Relaxed crystal structures

CaYBiSe4 (P2/m), relaxed in r2SCAN+rVV10:
{"group": "P2/m", "cell": {"a": 7.087, "b": 4.145, "c": 7.121, "beta": 108.45}, "sites": [["Ca", "1a", 0, 0, 0], ["Y", "1g", 0.5, 0, 0.5], ["Bi", "1f", 0, 0.5, 0.5], ["Se", "2m", 0.2541, 0, 0.7457], ["Se", "2n", 0.262, 0.5, 0.2529]]}

CaYSbSe4 (P2/m), relaxed in r2SCAN+rVV10:
{"group": "P2/m", "cell": {"a": 7.069, "b": 4.107, "c": 7.107, "beta": 108.26}, "sites": [["Ca", "1a", 0, 0, 0], ["Y", "1g", 0.5, 0, 0.5], ["Sb", "1f", 0, 0.5, 0.5], ["Se", "2m", 0.2469, 0, 0.7387], ["Se", "2n", 0.2576, 0.5, 0.2569]]}

YBiMgSe4 (P2/m), relaxed in r2SCAN+rVV10:
{"group": "P2/m", "cell": {"a": 6.98, "b": 4.085, "c": 6.746, "beta": 108.26}, "sites": [["Mg", "1a", 0, 0, 0], ["Y", "1g", 0.5, 0, 0.5], ["Bi", "1f", 0, 0.5, 0.5], ["Se", "2m", 0.2519, 0, 0.7638], ["Se", "2n", 0.256, 0.5, 0.235]]}

CaBiScSe4 (P2/m), relaxed in r2SCAN+rVV10:
{"group": "P2/m", "cell": {"a": 6.878, "b": 4.052, "c": 7.03, "beta": 108.55}, "sites": [["Ca", "1a", 0, 0, 0], ["Sc", "1g", 0.5, 0, 0.5], ["Bi", "1f", 0, 0.5, 0.5], ["Se", "2m", 0.2688, 0, 0.7454], ["Se", "2n", 0.2746, 0.5, 0.2599]]}

SrYBiSe4 (P2/m), relaxed in r2SCAN+rVV10:
{"group": "P2/m", "cell": {"a": 7.122, "b": 4.197, "c": 7.457, "beta": 108.06}, "sites": [["Sr", "1a", 0, 0, 0], ["Y", "1g", 0.5, 0, 0.5], ["Bi", "1f", 0, 0.5, 0.5], ["Se", "2m", 0.2514, 0, 0.7315], ["Se", "2n", 0.2675, 0.5, 0.2675]]}

CaYBiS4 (P2/m), relaxed in r2SCAN+rVV10:
{"group": "P2/m", "cell": {"a": 6.834, "b": 4.003, "c": 6.847, "beta": 108.43}, "sites": [["Ca", "1a", 0, 0, 0], ["Y", "1g", 0.5, 0, 0.5], ["Bi", "1f", 0, 0.5, 0.5], ["S", "2m", 0.2503, 0, 0.7406], ["S", "2n", 0.2612, 0.5, 0.2559]]}

BiMgScSe4 (P2/m), relaxed in r2SCAN+rVV10:
{"group": "P2/m", "cell": {"a": 6.783, "b": 3.985, "c": 6.671, "beta": 108.38}, "sites": [["Mg", "1a", 0, 0, 0], ["Sc", "1g", 0.5, 0, 0.5], ["Bi", "1f", 0, 0.5, 0.5], ["Se", "2m", 0.267, 0, 0.7628], ["Se", "2n", 0.2677, 0.5, 0.2416]]}
